Relaxed structures: P-3m1 MgO2H2(0001) on F-43m GaN(111)A

4 cells of MgO2H2(0001) on 4 of GaN(111)A, with [1-210] along [10-1]; the film is strained by +1.9% and +1.9% in the plane and −0.5% along its normal. The learned potential PET-MAD placed the film on the substrate, for up to three pairs of terminations. DFT then relaxed up to 6 Å on each side of the interface, with the rest of the substrate held and the rest of the film rigid, and the same atoms of each slab alone.

The interface (36 Ga, 32 H, 16 Mg, 36 N and 32 O atoms), relaxed in r2SCAN+rVV10:
152
Lattice="6.359 0 0 -3.1795 5.5071 0 0 0 56" pbc="T T F"
N 1.621 2.769 7.182
N 4.746 2.767 7.184
N 3.185 5.475 7.184
Ga 3.185 3.671 7.728
Ga 1.376 1.044 7.797
Ga 4.993 1.042 7.798
Ga 0.004 3.416 7.797
N 1.61 0.908 9.729
N 4.754 0.907 9.729
N 0.002 3.691 9.728
N 3.182 3.671 9.748
Ga 0.002 1.836 10.397
Ga 3.182 1.857 10.368
Ga -1.606 4.579 10.367
Ga 1.61 4.579 10.367
N 0 1.836 12.319
N 3.179 1.836 12.319
N -1.59 4.589 12.319
N 1.59 4.589 12.319
Ga 0 0 12.968
Ga 3.179 0 12.968
Ga -1.59 2.754 12.968
Ga 1.59 2.754 12.968
N 0 0 14.915
N 3.179 0 14.915
N -1.59 2.754 14.915
N 1.59 2.754 14.915
Ga 1.59 0.918 15.564
Ga 4.769 0.918 15.564
Ga 0 3.671 15.564
Ga 3.179 3.671 15.564
N 1.59 0.918 17.511
N 4.769 0.918 17.511
N 0 3.671 17.511
N 3.179 3.671 17.511
Ga 0 1.836 18.16
Ga 3.179 1.836 18.16
Ga -1.59 4.589 18.16
Ga 1.59 4.589 18.16
N 0 1.836 20.107
N 3.179 1.836 20.107
N -1.59 4.589 20.107
N 1.59 4.589 20.107
Ga 0 0 20.756
Ga 3.179 0 20.756
Ga -1.59 2.754 20.756
Ga 1.59 2.754 20.756
N 0 0 22.703
N 3.179 0 22.703
N -1.59 2.754 22.703
N 1.59 2.754 22.703
Ga 1.59 0.918 23.352
Ga 4.769 0.918 23.352
Ga 0 3.671 23.352
Ga 3.179 3.671 23.352
N 1.589 0.917 25.28
N 4.769 0.884 25.308
N 0.028 3.688 25.308
N 3.151 3.688 25.308
Ga 0.003 1.833 25.89
Ga 3.176 1.833 25.89
Ga -1.59 4.593 25.89
Ga 1.589 4.589 26.109
N -0.026 1.85 27.807
N 3.204 1.849 27.807
N -1.591 4.559 27.807
Ga 4.768 2.753 28.154
N 1.589 4.588 28.271
Ga 0.165 0.095 28.692
Ga 3.013 0.095 28.692
Ga 1.589 2.561 28.692
N 1.589 0.916 29.785
H 1.585 4.586 31.068
H 0.394 1.602 31.23
H 2.781 1.602 31.229
H -1.592 5.04 31.229
O 1.588 4.583 32.026
O 0.016 1.819 32.091
O 3.16 1.819 32.091
O -1.592 4.604 32.09
Mg 4.767 0.917 33.053
Mg -0.007 3.662 33.053
Mg 3.182 3.662 33.053
Mg 1.587 0.912 33.231
O 4.767 2.747 34.075
O 1.587 2.778 34.147
O 0.023 5.486 34.147
O 3.151 5.485 34.146
H 4.766 2.748 35.036
H 1.587 2.832 35.107
H 0.071 5.458 35.107
H 3.103 5.457 35.107
H 0.008 1.822 35.705
H 3.164 1.822 35.705
H -1.593 4.597 35.705
H 1.586 4.582 35.705
O -0.003 1.829 36.667
O 3.176 1.829 36.667
O -1.593 4.583 36.667
O 1.586 4.583 36.667
Mg 1.586 0.911 37.69
Mg 4.766 0.911 37.69
Mg -0.004 3.665 37.69
Mg 3.176 3.665 37.69
O 1.586 2.747 38.714
O 4.766 2.747 38.714
O -0.004 5.501 38.714
O 3.176 5.501 38.714
H 1.586 2.747 39.68
H 4.766 2.747 39.68
H -0.004 5.5 39.68
H 3.176 5.5 39.68
H -0.003 1.829 40.25
H 3.176 1.829 40.25
H -1.593 4.582 40.25
H 1.586 4.582 40.25
O -0.003 1.829 41.215
O 3.176 1.829 41.215
O -1.593 4.583 41.215
O 1.586 4.583 41.215
Mg 1.586 0.911 42.239
Mg 4.766 0.911 42.239
Mg -0.004 3.665 42.239
Mg 3.176 3.665 42.239
O 1.586 2.747 43.263
O 4.766 2.747 43.263
O -0.004 5.501 43.263
O 3.176 5.501 43.263
H 1.586 2.747 44.228
H 4.766 2.747 44.228
H -0.004 5.5 44.228
H 3.176 5.5 44.228
H 0 1.827 44.852
H 3.179 1.827 44.852
H -1.59 4.581 44.852
H 1.59 4.581 44.852
O 0.004 1.831 45.812
O 3.183 1.831 45.812
O -1.586 4.585 45.812
O 1.593 4.585 45.812
Mg 1.591 0.912 46.843
Mg 4.771 0.912 46.843
Mg 0.002 3.665 46.843
Mg 3.181 3.665 46.843
O 1.592 2.748 47.852
O 4.771 2.748 47.852
O 0.002 5.502 47.852
O 3.181 5.502 47.852
H -1.581 2.749 48.808
H 1.599 2.749 48.808
H -3.171 5.503 48.808
H 0.009 5.503 48.808

The strained slab of P-3m1 MgO2H2(0001) alone (32 H, 16 Mg and 32 O atoms), relaxed in r2SCAN+rVV10:
80
Lattice="6.359 0 0 -3.1795 5.5071 0 0 0 30.72" pbc="T T F"
H -0.002 1.822 6.515
H 3.178 1.822 6.515
H -1.591 4.576 6.515
H 1.588 4.576 6.515
O -0.003 1.823 7.471
O 3.177 1.824 7.472
O -1.592 4.577 7.471
O 1.587 4.577 7.472
Mg 1.587 0.906 8.489
Mg 4.767 0.906 8.489
Mg -0.003 3.659 8.489
Mg 3.177 3.659 8.489
O 1.587 2.742 9.517
O 4.767 2.741 9.517
O -0.003 5.495 9.517
O 3.177 5.495 9.518
H 1.584 2.743 10.479
H 4.764 2.742 10.479
H -0.004 5.496 10.479
H 3.176 5.496 10.479
H -0.007 1.827 11.101
H 3.172 1.827 11.101
H -1.595 4.58 11.101
H 1.584 4.581 11.101
O -0.005 1.828 12.062
O 3.174 1.828 12.062
O -1.595 4.581 12.062
O 1.584 4.581 12.062
Mg 1.584 0.91 13.086
Mg 4.764 0.91 13.086
Mg -0.005 3.663 13.086
Mg 3.174 3.663 13.086
O 1.584 2.745 14.11
O 4.764 2.745 14.11
O -0.005 5.499 14.11
O 3.174 5.499 14.11
H 1.584 2.745 15.075
H 4.764 2.745 15.075
H -0.006 5.499 15.075
H 3.174 5.499 15.075
H -0.005 1.827 15.645
H 3.174 1.827 15.645
H -1.595 4.581 15.645
H 1.584 4.581 15.645
O -0.005 1.828 16.611
O 3.174 1.828 16.611
O -1.595 4.581 16.611
O 1.584 4.581 16.611
Mg 1.584 0.91 17.635
Mg 4.764 0.91 17.635
Mg -0.005 3.663 17.635
Mg 3.174 3.663 17.635
O 1.584 2.745 18.659
O 4.764 2.745 18.659
O -0.005 5.499 18.659
O 3.174 5.499 18.659
H 1.584 2.745 19.624
H 4.764 2.745 19.624
H -0.006 5.499 19.624
H 3.174 5.499 19.624
H -0.002 1.826 20.247
H 3.178 1.826 20.247
H -1.592 4.58 20.247
H 1.588 4.58 20.247
O 0.002 1.83 21.207
O 3.181 1.83 21.207
O -1.588 4.583 21.207
O 1.592 4.583 21.207
Mg 1.59 0.91 22.239
Mg 4.769 0.91 22.239
Mg 0 3.664 22.239
Mg 3.179 3.664 22.239
O 1.59 2.747 23.248
O 4.769 2.747 23.248
O 0 5.5 23.248
O 3.18 5.5 23.248
H -1.583 2.748 24.203
H 1.597 2.748 24.203
H -3.173 5.501 24.203
H 0.007 5.501 24.203

The interface (36 Ga, 32 H, 16 Mg, 36 N and 32 O atoms), relaxed in r2SCAN+rVV10:
152
Lattice="6.359 0 0 -3.1795 5.5071 0 0 0 56" pbc="T T F"
Ga -1.561 2.764 6.985
N -1.587 2.752 8.913
N 0.002 0 9.035
N 3.179 0 9.035
N 1.591 2.751 9.036
Ga 1.591 0.917 9.442
Ga 4.771 0.885 9.501
Ga 0.03 3.687 9.504
Ga 3.155 3.686 9.5
N 1.592 0.918 11.508
N 4.771 0.925 11.508
N -0.004 3.667 11.509
N 3.188 3.667 11.508
Ga 0.008 1.832 12.108
Ga 3.177 1.832 12.107
Ga -1.588 4.595 12.108
Ga 1.592 4.589 12.107
N 0 1.836 14.076
N 3.179 1.836 14.076
N -1.59 4.589 14.076
N 1.59 4.589 14.076
Ga 0 0 14.725
Ga 3.179 0 14.725
Ga -1.59 2.754 14.725
Ga 1.59 2.754 14.725
N 0 0 16.672
N 3.179 0 16.672
N -1.59 2.754 16.672
N 1.59 2.754 16.672
Ga 1.59 0.918 17.321
Ga 4.769 0.918 17.321
Ga 0 3.671 17.321
Ga 3.179 3.671 17.321
N 1.59 0.918 19.268
N 4.769 0.918 19.268
N 0 3.671 19.268
N 3.179 3.671 19.268
Ga 0 1.836 19.917
Ga 3.179 1.836 19.917
Ga -1.59 4.589 19.917
Ga 1.59 4.589 19.917
N 0 1.836 21.864
N 3.179 1.836 21.864
N -1.59 4.589 21.864
N 1.59 4.589 21.864
Ga 0 0 22.513
Ga 3.179 0 22.513
Ga -1.59 2.754 22.513
Ga 1.59 2.754 22.513
N 0 0 24.46
N 3.179 0 24.46
N -1.59 2.754 24.46
N 1.59 2.754 24.46
Ga 1.59 0.918 25.109
Ga 4.769 0.918 25.109
Ga 0 3.671 25.109
Ga 3.179 3.671 25.109
N 1.588 0.918 27.057
N 4.769 0.918 27.055
N -0.003 3.673 27.051
N 3.179 3.673 27.057
Ga 3.18 1.836 27.635
Ga -0.004 1.815 27.731
Ga -1.611 4.601 27.733
Ga 1.606 4.603 27.731
N -0.019 1.821 29.664
N 3.169 1.842 29.675
N -1.646 4.622 29.683
N 1.593 4.613 29.664
Ga -1.561 2.808 30.015
Ga 1.513 2.798 29.989
Ga -0.032 5.455 30.016
H -2.456 5.09 31.33
H -0.5 1.777 31.495
H 2.788 2.063 31.544
H 1.391 5.052 31.495
O -0.948 2.283 32.221
O 0.728 5.188 32.219
O 2.26 2.367 32.302
O -2.476 5.101 32.322
Mg -0.841 4.157 33.212
Mg 0.772 1.364 33.352
Mg 3.956 1.388 33.404
Mg 2.385 4.156 33.353
O 0.75 3.239 34.29
O 2.37 0.456 34.353
O 5.538 0.474 34.408
O 3.97 3.227 34.353
H 2.371 0.416 35.313
H 4.007 3.246 35.314
H 0.697 3.27 35.25
H 5.54 0.473 35.37
H -0.821 2.295 35.912
H 2.347 2.316 35.912
H -2.42 5.068 35.912
H 0.78 5.071 35.912
O -0.823 2.311 36.874
O 2.356 2.311 36.874
O -2.413 5.064 36.874
O 0.766 5.064 36.874
Mg 0.766 1.393 37.897
Mg 3.946 1.393 37.897
Mg -0.823 4.146 37.897
Mg 2.356 4.146 37.897
O 2.356 0.475 38.921
O 5.535 0.475 38.921
O 0.766 3.229 38.921
O 3.946 3.229 38.921
H 2.356 0.475 39.887
H 5.535 0.475 39.887
H 0.766 3.228 39.887
H 3.946 3.228 39.887
H -0.824 2.31 40.457
H 2.356 2.31 40.457
H -2.413 5.064 40.457
H 0.766 5.064 40.457
O -0.823 2.311 41.422
O 2.356 2.311 41.422
O -2.413 5.064 41.422
O 0.766 5.064 41.422
Mg 0.766 1.393 42.446
Mg 3.946 1.393 42.446
Mg -0.823 4.146 42.446
Mg 2.356 4.146 42.446
O 2.356 0.475 43.47
O 5.535 0.475 43.47
O 0.766 3.229 43.47
O 3.946 3.229 43.47
H 2.356 0.475 44.435
H 5.535 0.475 44.435
H 0.766 3.228 44.435
H 3.946 3.228 44.435
H -0.82 2.309 45.059
H 2.359 2.309 45.059
H -2.41 5.063 45.059
H 0.77 5.063 45.059
O -0.816 2.313 46.019
O 2.363 2.313 46.019
O -2.406 5.067 46.019
O 0.773 5.067 46.019
Mg 0.771 1.394 47.05
Mg 3.951 1.394 47.05
Mg -0.818 4.147 47.05
Mg 2.361 4.147 47.05
O 2.361 0.476 48.059
O 5.541 0.476 48.059
O 0.772 3.23 48.059
O 3.951 3.23 48.059
H 2.368 0.477 49.015
H 5.548 0.477 49.015
H 0.779 3.231 49.015
H 3.958 3.231 49.015
